Relaxed structures: Im-3m Li(100) on Fm-3m HoAs(100)

13 cells of Li(100) on 9 of HoAs(100), with [032] along [011]; the film is strained by −2.4% and −2.4% in the plane and +4.8% along its normal. The learned potential PET-MAD placed the film on the substrate, for up to three pairs of terminations. DFT then relaxed up to 6 Å on each side of the interface, with the rest of the substrate held and the rest of the film rigid, and the same atoms of each slab alone.

The interface (As36Ho36Li91), relaxed in r2SCAN+rVV10:
163
Lattice="12.226 0 0 0 12.226 0 0 0 35.84" pbc="T T F"
As -0.001 0.005 7.094
As 4.074 0.005 7.094
As 8.15 0.005 7.094
As -0.001 4.081 7.094
As 4.074 4.081 7.094
As 8.15 4.081 7.094
As -0.001 8.156 7.094
As 4.074 8.156 7.094
As 8.15 8.156 7.094
Ho 2.035 2.044 7.237
Ho 6.11 2.044 7.237
Ho 10.186 2.044 7.237
Ho 2.035 6.12 7.237
Ho 6.11 6.12 7.237
Ho 10.186 6.12 7.237
Ho 2.035 10.195 7.237
Ho 6.11 10.195 7.237
Ho 10.186 10.195 7.237
Ho -0.001 0.004 10.04
Ho 4.075 0.004 10.04
Ho 8.15 0.004 10.04
Ho -0.001 4.079 10.04
Ho 4.075 4.079 10.04
Ho 8.15 4.079 10.04
Ho -0.001 8.155 10.04
Ho 4.075 8.155 10.04
Ho 8.15 8.155 10.04
As 2.035 2.042 10.069
As 6.111 2.042 10.069
As 10.186 2.042 10.069
As 2.035 6.117 10.069
As 6.111 6.117 10.069
As 10.186 6.117 10.069
As 2.035 10.192 10.069
As 6.111 10.192 10.069
As 10.186 10.192 10.069
As 8.147 0.002 12.934
Ho 2.023 2.037 12.912
Ho 6.112 2.039 12.917
Ho 10.185 2.043 12.927
As 4.075 4.066 12.9
As 8.152 4.076 12.915
As 12.21 4.076 12.921
Ho 2.032 6.116 12.884
Ho 6.11 6.11 12.912
Ho 10.192 6.124 12.917
As 4.084 8.157 12.913
As 8.149 8.162 12.895
As 12.219 8.168 12.922
Ho 2.039 10.184 12.917
Ho 6.11 10.191 12.909
Ho 10.189 10.193 12.918
As 4.076 12.224 12.895
As 12.216 12.221 12.926
Ho 4.007 4.099 15.622
Ho 8.156 4.08 15.643
Ho 8.157 8.146 15.604
Ho 4.058 12.197 15.607
Ho 8.146 0.036 15.676
Ho 0.001 4.124 15.664
Ho 4.054 8.076 15.653
Ho 0.055 8.167 15.67
Ho 12.21 12.205 15.665
As 2.008 6.119 15.764
As 2.025 2.001 15.934
As 6.141 6.102 15.962
As 10.21 6.158 16.039
As 6.054 2.043 16.108
As 10.188 2.073 16.084
As 2.078 10.165 16.052
As 6.12 10.17 16.165
As 10.175 10.201 16.151
Li 10.248 8.149 17.907
Li 3.675 1.985 17.994
Li 0.565 2.282 18.038
Li 8.578 5.952 18.04
Li 6.259 7.776 18.033
Li 4.182 10.03 18.035
Li 8.23 10.182 18.039
Li 7.691 2.251 18.14
Li 5.767 4.621 18.121
Li 2.514 5.98 18.119
Li 1.909 11.819 18.05
Li 5.992 12.201 18.053
Li 10.213 0.531 18.152
Li 11.812 5.931 18.689
Li 1.69 8.808 18.704
Li 10.139 3.374 18.852
Li 11.352 10.461 18.859
Li 2.547 3.853 19.834
Li 4.412 6.926 19.907
Li 8.069 0.111 20.026
Li 8.631 7.901 20.074
Li 3.714 11.939 20.129
Li 0.685 0.896 20.241
Li 5.473 2.255 20.162
Li 6.246 9.773 20.196
Li 7.415 4.9 20.288
Li 11.568 8.184 21.018
Li 0.031 3.662 21.211
Li 1.838 6.46 21.311
Li 10.495 0.784 21.406
Li 9.882 5.539 21.395
Li 3.7 9.213 21.352
Li 1.075 10.729 21.367
Li 8.04 2.566 21.48
Li 8.991 10.216 21.505
Li 4.784 4.599 21.552
Li 2.97 1.774 21.739
Li 6.633 7.299 21.733
Li 5.931 12.103 21.788
Li 8.204 0.293 23.388
Li 0.68 1.234 23.388
Li 5.382 2.174 23.388
Li 10.085 3.115 23.388
Li 2.561 4.055 23.388
Li 7.263 4.996 23.388
Li 11.966 5.936 23.388
Li 4.442 6.877 23.388
Li 9.144 7.817 23.388
Li 1.621 8.757 23.388
Li 6.323 9.698 23.388
Li 11.025 10.638 23.388
Li 3.502 11.579 23.388
Li 10.552 0.766 25.154
Li 3.029 1.706 25.154
Li 7.731 2.647 25.154
Li 0.207 3.587 25.154
Li 4.91 4.527 25.154
Li 9.612 5.468 25.154
Li 2.088 6.409 25.154
Li 6.79 7.349 25.154
Li 11.493 8.289 25.154
Li 3.969 9.23 25.154
Li 8.671 10.17 25.154
Li 1.148 11.111 25.154
Li 5.85 12.051 25.154
Li 8.201 0.299 26.935
Li 0.677 1.24 26.935
Li 5.379 2.18 26.935
Li 10.082 3.121 26.935
Li 2.558 4.061 26.935
Li 7.26 5.002 26.935
Li 11.963 5.942 26.935
Li 4.439 6.882 26.935
Li 9.141 7.823 26.935
Li 1.618 8.763 26.935
Li 6.32 9.704 26.935
Li 11.022 10.644 26.935
Li 3.499 11.585 26.935
Li 10.549 0.772 28.861
Li 3.026 1.712 28.861
Li 7.728 2.652 28.861
Li 0.204 3.593 28.861
Li 4.907 4.533 28.861
Li 9.609 5.474 28.861
Li 2.085 6.414 28.861
Li 6.787 7.355 28.861
Li 11.49 8.295 28.861
Li 3.966 9.236 28.861
Li 8.668 10.176 28.861
Li 1.145 11.117 28.861
Li 5.847 12.057 28.861

The strained slab of Im-3m Li(100) alone (Li91), relaxed in r2SCAN+rVV10:
91
Lattice="12.226 0 0 0 12.226 0 0 0 24" pbc="T T F"
Li 10.558 0.771 6.381
Li 3.034 1.711 6.381
Li 7.736 2.652 6.381
Li 0.213 3.592 6.381
Li 4.915 4.532 6.381
Li 9.617 5.473 6.381
Li 2.094 6.413 6.381
Li 6.796 7.354 6.381
Li 11.498 8.294 6.381
Li 3.975 9.235 6.381
Li 8.677 10.175 6.381
Li 1.153 11.116 6.381
Li 5.855 12.056 6.381
Li 8.207 0.299 8.301
Li 0.684 1.24 8.301
Li 5.386 2.18 8.301
Li 10.088 3.121 8.301
Li 2.565 4.061 8.301
Li 7.267 5.002 8.301
Li 11.969 5.942 8.301
Li 4.446 6.883 8.301
Li 9.148 7.823 8.301
Li 1.624 8.764 8.301
Li 6.327 9.704 8.301
Li 11.029 10.644 8.301
Li 3.505 11.585 8.301
Li 10.559 0.768 10.13
Li 3.036 1.708 10.13
Li 7.738 2.649 10.13
Li 0.214 3.59 10.13
Li 4.917 4.53 10.13
Li 9.619 5.47 10.13
Li 2.095 6.411 10.13
Li 6.798 7.351 10.13
Li 11.5 8.292 10.13
Li 3.976 9.232 10.13
Li 8.679 10.173 10.13
Li 1.155 11.113 10.13
Li 5.857 12.054 10.13
Li 8.209 0.296 11.999
Li 0.685 1.237 11.999
Li 5.388 2.178 11.999
Li 10.09 3.118 11.999
Li 2.566 4.058 11.999
Li 7.269 4.999 11.999
Li 11.971 5.939 11.999
Li 4.447 6.88 11.999
Li 9.15 7.82 11.999
Li 1.626 8.761 11.999
Li 6.328 9.701 11.999
Li 11.031 10.642 11.999
Li 3.507 11.582 11.999
Li 10.558 0.769 13.765
Li 3.034 1.71 13.765
Li 7.736 2.65 13.765
Li 0.213 3.59 13.765
Li 4.915 4.531 13.765
Li 9.617 5.471 13.765
Li 2.094 6.412 13.765
Li 6.796 7.352 13.765
Li 11.498 8.293 13.765
Li 3.975 9.233 13.765
Li 8.677 10.174 13.765
Li 1.153 11.114 13.765
Li 5.856 12.055 13.765
Li 8.206 0.303 15.546
Li 0.683 1.243 15.546
Li 5.385 2.183 15.546
Li 10.087 3.124 15.546
Li 2.563 4.064 15.546
Li 7.266 5.005 15.546
Li 11.968 5.945 15.546
Li 4.444 6.886 15.546
Li 9.147 7.826 15.546
Li 1.623 8.767 15.546
Li 6.325 9.707 15.546
Li 11.028 10.648 15.546
Li 3.504 11.588 15.546
Li 10.555 0.775 17.472
Li 3.031 1.715 17.472
Li 7.733 2.656 17.472
Li 0.21 3.596 17.472
Li 4.912 4.537 17.472
Li 9.614 5.477 17.472
Li 2.091 6.418 17.472
Li 6.793 7.358 17.472
Li 11.495 8.299 17.472
Li 3.971 9.239 17.472
Li 8.674 10.18 17.472
Li 1.15 11.12 17.472
Li 5.852 12.06 17.472
